Crystal record: Ta4Ti3 (P6/mmm)

Ta4Ti3 was derived from Ta4V3 (P6/mmm; itself a constructed crystal) by replacing V by Ti.

How was it computed?
r2SCAN: meta-GGA DFT (our DFT code), gave the structure
HSE06: hybrid DFT (our DFT code), at the r2SCAN geometry
PBEsol: plane-wave DFT (our DFT code), relaxed for itself
SevenNet-l3i5: machine-learned potential, relaxed for itself

Computing times, on virtual CPUs of a shared AMD EPYC server
Method | k-points | One run
r2SCAN (our DFT code) | 9×9×7 | 41 s on 1 CPU
PBEsol (our DFT code) | 9×9×7 | 28 s on 1 CPU
r2SCAN+SOC (our DFT code) | 9×9×7 | 98 s on 1 CPU
MS1 (VASP) | 9×9×7 | not given
HSE06 (our DFT code) | 7×7×6 | 43 s on 4 CPUs
SevenNet-l3i5 | n/a | under 1 s on 1 CPU
PBEsol+DMFT (w2dynamics) | 8×10×10 | not given
One run is the wall time to compute the 7-atom cell from scratch, at fixed geometry with those k-points, plus any analysis of its bands, orbitals and charges, which differs between methods. DMFT's k-points and times are for primitive cells, which can have fewer atoms, and one run covers its bands and all the iterations of its loop.

HSE06 tends to make a metal's bands too wide and its moments too large, so a GGA is often nearer to measurement. The density of states is a broadened average over interpolated bands, and can be 20% or more from the value at the Fermi level itself.

Where are the atoms?
The crystal is hexagonal, P6/mmm (No. 191), with a = 5.247 Å, c = 5.191 Å. Its sites are Ti 3g (0, 1/2, 1/2); Ta 2c (1/3, 2/3, 0), 2e (0, 0, 0.244).

What does the calculation predict?
Property | r2SCAN | HSE06 | PBEsol | SevenNet-l3i5
Formation energy (eV/atom) | 0.164 | n/a | 0.143 | 0.037
Volume per atom (Å³) | 17.68 | n/a | 16.95 | 17.75
Bulk modulus (GPa) | n/a | n/a | 160 | 170
Density of states at E_F (states/eV per atom) | 1.57 | 1.00 | 1.46 | n/a
Shear modulus (GPa) | n/a | n/a | 25 | 32
Debye temperature from elasticity (K) | n/a | n/a | 190 | 216

It has no band gap in r2SCAN, and the states at the Fermi level are mainly Ti d and Ta d. It has none in HSE06 either. Dynamical mean-field theory (PBEsol+DMFT in w2dynamics; U = 3.7 eV and J = 0.57 eV on Ti d) describes the paramagnet at 600 K. Such results depend on U and J. The paramagnet is a Fermi liquid. It has a mass enhancement of 1.1 and no large unscreened d moment.

What is known of its stability?
At 0 K, PBEsol finds an imaginary vibration in a supercell of 126 atoms, which may only come from too few k-points. In r2SCAN it is unstable against its elements.